Relaxed structures from a DFT study of cyclo[CCCHCHCHCH] adsorbed on Rh(111)

They can include metastable forms and reference structures, such as a clean host or a free molecule. Learned potentials proposed many of the starting structures, and made any amorphous part.

A slab (C6H4Rh64), relaxed in rev-vdW-DF2 with the first 32 atoms held:
74
Lattice="10.7803 0 0 -5.3901 9.336 0 0 0 25" pbc="T T F"
Rh 0 1.556 6
Rh 2.695 1.556 6
Rh 5.39 1.556 6
Rh 8.085 1.556 6
Rh -1.347 3.89 6
Rh 1.347 3.89 6
Rh 4.043 3.89 6
Rh 6.738 3.89 6
Rh -2.695 6.224 6
Rh 0 6.224 6
Rh 2.695 6.224 6
Rh 5.39 6.224 6
Rh -4.043 8.558 6
Rh -1.348 8.558 6
Rh 1.348 8.558 6
Rh 4.043 8.558 6
Rh 1.347 0.778 8.2
Rh 4.043 0.778 8.2
Rh 6.738 0.778 8.2
Rh 9.433 0.778 8.2
Rh 0 3.112 8.2
Rh 2.695 3.112 8.2
Rh 5.39 3.112 8.2
Rh 8.085 3.112 8.2
Rh -1.347 5.446 8.2
Rh 1.347 5.446 8.2
Rh 4.043 5.446 8.2
Rh 6.738 5.446 8.2
Rh -2.695 7.78 8.2
Rh 0 7.78 8.2
Rh 2.695 7.78 8.2
Rh 5.39 7.78 8.2
Rh 2.68 0.003 10.373
Rh 5.385 0.008 10.369
Rh 8.092 0.003 10.374
Rh 10.775 0 10.37
Rh -1.344 2.334 10.375
Rh 1.335 2.333 10.38
Rh 4.029 2.339 10.366
Rh 6.743 2.337 10.365
Rh -2.699 4.677 10.37
Rh -0.004 4.673 10.365
Rh 2.688 4.678 10.367
Rh 5.386 4.683 10.364
Rh -1.354 7.011 10.364
Rh 1.346 7.012 10.366
Rh 4.046 7.009 10.367
Rh 6.729 7.01 10.363
Rh 2.723 1.588 12.527
Rh 5.38 1.573 12.529
Rh 8.036 1.594 12.529
Rh -1.353 3.91 12.532
Rh 1.34 3.91 12.531
Rh 4.041 3.909 12.53
Rh 6.727 3.91 12.531
Rh -2.705 6.243 12.534
Rh -0.006 6.23 12.529
Rh 2.69 6.243 12.534
Rh 5.384 6.228 12.529
Rh -1.337 8.565 12.536
Rh 1.321 8.565 12.535
Rh -0.008 1.571 12.612
Rh -4.011 8.552 12.622
Rh 3.999 8.558 12.614
C 0.695 0.238 14.229
C 10.053 0.238 14.229
C 1.41 0.633 15.395
H 2.502 0.622 15.408
H 8.241 0.606 15.406
C 9.334 0.625 15.394
C 0.687 1.001 16.517
C 10.053 0.999 16.516
H 1.22 1.306 17.42
H 9.518 1.304 17.418

A slab (C6H4Rh64), relaxed in rev-vdW-DF2 with the first 32 atoms held:
74
Lattice="10.7803 0 0 -5.3901 9.336 0 0 0 25" pbc="T T F"
Rh 0 1.556 6
Rh 2.695 1.556 6
Rh 5.39 1.556 6
Rh 8.085 1.556 6
Rh -1.347 3.89 6
Rh 1.347 3.89 6
Rh 4.043 3.89 6
Rh 6.738 3.89 6
Rh -2.695 6.224 6
Rh 0 6.224 6
Rh 2.695 6.224 6
Rh 5.39 6.224 6
Rh -4.043 8.558 6
Rh -1.348 8.558 6
Rh 1.348 8.558 6
Rh 4.043 8.558 6
Rh 1.347 0.778 8.2
Rh 4.043 0.778 8.2
Rh 6.738 0.778 8.2
Rh 9.433 0.778 8.2
Rh 0 3.112 8.2
Rh 2.695 3.112 8.2
Rh 5.39 3.112 8.2
Rh 8.085 3.112 8.2
Rh -1.347 5.446 8.2
Rh 1.347 5.446 8.2
Rh 4.043 5.446 8.2
Rh 6.738 5.446 8.2
Rh -2.695 7.78 8.2
Rh 0 7.78 8.2
Rh 2.695 7.78 8.2
Rh 5.39 7.78 8.2
Rh 0.004 0.004 10.363
Rh 2.688 0.004 10.371
Rh -1.34 2.33 10.363
Rh 1.346 2.329 10.363
Rh 4.033 2.326 10.377
Rh 6.731 2.328 10.366
Rh -2.693 4.677 10.366
Rh 0.001 4.668 10.37
Rh 2.696 4.666 10.364
Rh 5.389 4.669 10.366
Rh -4.04 7.014 10.377
Rh -1.349 7.012 10.373
Rh 1.344 7.004 10.364
Rh 4.045 7.003 10.364
Rh -0.009 9.332 10.373
Rh 2.695 9.335 10.37
Rh -0.009 1.561 12.529
Rh 5.429 1.574 12.526
Rh 8.092 1.556 12.531
Rh -1.345 3.884 12.531
Rh 1.354 3.887 12.533
Rh 4.045 3.91 12.536
Rh 6.741 3.888 12.527
Rh -2.691 6.181 12.526
Rh 0.005 6.22 12.532
Rh 2.689 6.227 12.53
Rh 5.374 6.212 12.536
Rh 1.354 8.556 12.532
Rh 4.048 8.554 12.533
Rh 2.698 1.596 12.623
Rh -4.076 8.535 12.623
Rh -1.341 8.554 12.611
C 3.253 0.5 14.228
C -2.848 8.603 14.228
C 3.95 0.926 15.393
H 4.482 1.88 15.406
H -3.424 6.846 15.405
C -2.866 7.785 15.393
C 3.912 0.115 16.515
C -2.185 8.225 16.515
H 4.44 0.425 17.418
H -2.188 7.612 17.418

A slab (C6H4Rh64), relaxed in rev-vdW-DF2 with the first 32 atoms held:
74
Lattice="10.7803 0 0 -5.3901 9.336 0 0 0 25" pbc="T T F"
Rh 0 1.556 6
Rh 2.695 1.556 6
Rh 5.39 1.556 6
Rh 8.085 1.556 6
Rh -1.347 3.89 6
Rh 1.347 3.89 6
Rh 4.043 3.89 6
Rh 6.738 3.89 6
Rh -2.695 6.224 6
Rh 0 6.224 6
Rh 2.695 6.224 6
Rh 5.39 6.224 6
Rh -4.043 8.558 6
Rh -1.348 8.558 6
Rh 1.348 8.558 6
Rh 4.043 8.558 6
Rh 1.347 0.778 8.2
Rh 4.043 0.778 8.2
Rh 6.738 0.778 8.2
Rh 9.433 0.778 8.2
Rh 0 3.112 8.2
Rh 2.695 3.112 8.2
Rh 5.39 3.112 8.2
Rh 8.085 3.112 8.2
Rh -1.347 5.446 8.2
Rh 1.347 5.446 8.2
Rh 4.043 5.446 8.2
Rh 6.738 5.446 8.2
Rh -2.695 7.78 8.2
Rh 0 7.78 8.2
Rh 2.695 7.78 8.2
Rh 5.39 7.78 8.2
Rh 2.687 0.005 10.365
Rh 5.392 0.006 10.367
Rh 8.085 0.007 10.372
Rh 10.764 0 10.37
Rh 1.334 2.332 10.388
Rh 4.039 2.339 10.37
Rh 6.736 2.338 10.361
Rh 9.421 2.327 10.373
Rh -2.693 4.668 10.365
Rh -0.004 4.667 10.366
Rh 2.692 4.673 10.367
Rh 5.386 4.67 10.361
Rh -4.047 7.01 10.366
Rh -1.349 7.008 10.361
Rh 1.35 7.01 10.367
Rh 4.042 7.005 10.363
Rh 2.703 1.566 12.532
Rh 5.402 1.564 12.534
Rh -1.349 3.937 12.534
Rh 1.353 3.904 12.531
Rh 4.041 3.898 12.533
Rh 6.728 3.906 12.524
Rh -2.693 6.232 12.526
Rh 0.006 6.234 12.529
Rh 2.701 6.243 12.532
Rh 5.392 6.221 12.523
Rh -4.006 8.545 12.538
Rh -1.345 8.568 12.528
Rh 1.33 8.559 12.537
Rh 0.019 1.57 12.622
Rh 8.062 1.584 12.63
Rh 4.052 8.541 12.612
C 9.991 0.276 14.235
C 9.293 1.513 14.236
C 9.292 2.336 15.398
H 8.735 3.276 15.417
H 5.815 8.215 15.409
C 5.303 9.18 15.394
C -0.102 0.662 16.511
C -0.795 1.895 16.513
H 0.431 0.349 17.411
H -0.784 2.51 17.414
